Relaxed surfaces of Sc2PdAl (Fm-3m)

Miller indices refer to the conventional cell with roughly a = 6.7 Å. A slab's termination, or an adsorbate's site, needn't be the most stable one. Unless it was free, the lattice is the bulk crystal's, which may come from another functional.

A (110) slab (7 Al, 7 Pd and 14 Sc atoms), relaxed in r2SCAN with the first 12 atoms held:
28
Lattice="4.7409 0 0 0 6.7046 0 0 0 29.1227" pbc="T T F"
Pd 0 0 12.191
Sc 2.37 1.676 12.191
Al 0 3.352 12.191
Sc 2.37 5.028 12.191
Al 2.37 0 14.561
Sc 0 1.676 14.561
Pd 2.37 3.352 14.561
Sc 0 5.028 14.561
Pd 0 0 16.932
Sc 2.37 1.676 16.932
Al 0 3.352 16.932
Sc 2.37 5.028 16.932
Al 0 3.352 7.236
Sc 2.37 1.694 7.428
Sc 2.37 5.011 7.428
Pd 0 0 7.836
Al 2.37 0 9.747
Sc 0 1.714 9.813
Sc 0 4.991 9.813
Pd 2.37 3.352 9.916
Pd 2.37 3.352 19.207
Sc 0 1.714 19.309
Sc 0 4.991 19.309
Al 2.37 0 19.376
Pd 0 0 21.287
Sc 2.37 1.694 21.695
Sc 2.37 5.011 21.695
Al 0 3.352 21.887

A (111) slab (8 Al, 8 Pd and 16 Sc atoms), relaxed in r2SCAN with the first 14 atoms held:
32
Lattice="4.7409 0 0 0 8.2115 0 0 0 30.3837" pbc="T T F"
Sc 2.37 1.369 12.289
Sc 0 5.474 12.289
Al 0 0 13.256
Al 2.37 4.106 13.256
Sc 0 2.737 14.224
Sc 2.37 6.843 14.224
Pd 2.37 1.369 15.192
Pd 0 5.474 15.192
Sc 0 0 16.16
Sc 2.37 4.106 16.16
Al 0 2.737 17.127
Al 2.37 6.843 17.127
Sc 2.37 1.369 18.095
Sc 0 5.474 18.095
Pd 0 8.197 8.01
Sc 2.37 6.626 8.328
Sc 0 2.739 8.492
Al 2.37 1.18 8.932
Al 0 5.486 9.367
Sc 2.37 3.919 10.313
Sc 0 0.018 10.431
Pd 2.37 6.604 11.099
Pd 0 2.815 11.549
Pd 2.37 4.028 18.834
Pd 0 0.239 19.284
Sc 2.37 6.825 19.953
Sc 0 2.924 20.07
Al 2.37 1.357 21.017
Al 0 5.663 21.452
Sc 2.37 4.104 21.892
Sc 0 0.217 22.055
Pd 2.37 6.857 22.374

A (331) slab (14 Al, 14 Pd and 28 Sc atoms), relaxed in r2SCAN with the first 22 atoms held:
56
Lattice="9.4818 0 0 2.3704 10.3326 0 0 0 25.6671" pbc="T T F"
Sc 2.37 5.982 10.911
Sc 7.111 5.982 10.911
Al 4.741 4.351 11.295
Al 9.482 4.351 11.295
Sc 2.37 2.719 11.68
Sc 7.111 2.719 11.68
Pd 4.741 1.088 12.064
Pd 9.482 1.088 12.064
Sc 4.741 9.789 12.449
Sc 9.482 9.789 12.449
Al 2.37 8.157 12.834
Al 7.111 8.157 12.834
Sc 4.741 6.526 13.218
Sc 9.482 6.526 13.218
Pd 2.37 4.894 13.603
Pd 7.111 4.894 13.603
Sc 4.741 3.263 13.987
Sc 9.482 3.263 13.987
Al 2.37 1.631 14.372
Al 7.111 1.631 14.372
Sc 0 0 14.756
Sc 4.741 0 14.756
Sc 9.192 8.546 8.014
Sc 4.732 8.613 7.993
Pd 11.671 10.004 7.982
Al 6.909 6.757 8.094
Al 2.206 7.228 8.109
Sc 4.474 5.364 8.562
Sc 9.502 5.425 8.606
Sc 4.814 2.173 9.34
Sc 9.317 2.239 9.286
Pd 2.291 3.73 9.34
Pd 7.015 3.998 9.289
Al 2.294 0.792 9.397
Al 7.111 0.475 9.633
Sc 6.969 9.31 10.143
Sc 2.474 9.28 10.274
Pd 4.771 7.317 10.572
Pd 9.659 7.679 10.666
Pd 9.305 8.636 15.001
Pd 4.71 8.998 15.095
Sc 7.008 7.034 15.393
Sc 2.513 7.004 15.524
Al 9.482 5.507 16.034
Pd 4.82 2.252 16.327
Sc 2.297 3.809 16.327
Al 4.818 5.19 16.27
Pd 9.579 1.984 16.378
Sc 7.276 3.743 16.381
Sc 2.637 0.618 17.105
Sc 7.091 0.557 17.061
Al 7.276 9.087 17.558
Al 2.573 9.558 17.573
Pd 7.293 6.311 17.685
Sc 4.75 7.702 17.674
Sc 9.772 7.769 17.653

A (311) slab (14 Al, 14 Pd and 28 Sc atoms), relaxed in r2SCAN with the first 22 atoms held:
56
Lattice="8.2115 0 0 2.7372 9.0781 0 0 0 29.0507" pbc="T T F"
Sc 6.843 2.888 11.998
Sc 8.211 7.428 11.998
Al 4.106 3.714 12.504
Al 5.474 8.253 12.504
Sc 0 0 13.009
Sc 1.369 4.539 13.009
Pd 5.474 0.825 13.515
Pd 6.843 5.364 13.515
Sc 2.737 1.651 14.02
Sc 4.106 6.19 14.02
Al 8.211 2.476 14.525
Al 9.58 7.015 14.525
Sc 5.474 3.301 15.031
Sc 6.843 7.84 15.031
Pd 2.737 4.126 15.536
Pd 4.106 8.665 15.536
Sc 6.843 0.413 16.041
Sc 8.211 4.952 16.041
Al 4.106 1.238 16.547
Al 5.474 5.777 16.547
Sc 1.369 2.063 17.052
Sc 2.737 6.602 17.052
Al 2.692 0.075 7.946
Sc 5.493 1.13 7.885
Pd 10.934 9.051 7.996
Sc 6.502 5.176 8.098
Al 4.127 6.71 8.121
Sc 9.444 7.068 8.912
Sc 8.458 2.378 9.031
Pd 6.852 7.619 9.527
Pd 5.744 3.162 9.668
Sc 3.021 4.35 9.718
Sc 3.82 8.554 10.273
Al 6.61 0.513 10.377
Al 8.29 4.905 10.363
Sc 3.841 1.276 10.729
Sc 5.514 5.766 10.996
Pd 1.372 2.19 11.63
Pd 2.798 6.295 11.648
Pd 6.839 2.762 17.421
Pd 8.151 7.735 17.403
Sc 5.434 8.264 18.055
Sc 4.37 3.675 18.322
Al 8.133 0.047 18.687
Al 1.602 4.439 18.674
Sc 7.129 5.476 18.778
Sc 5.191 0.602 19.332
Pd 2.468 1.789 19.383
Pd 4.097 6.411 19.524
Sc 7.965 2.574 20.02
Sc 9.716 6.962 20.139
Al 6.821 7.32 20.929
Sc 4.447 8.853 20.953
Al 5.519 4.877 21.105
Pd 8.226 4.979 21.054
Sc 2.719 3.821 21.166
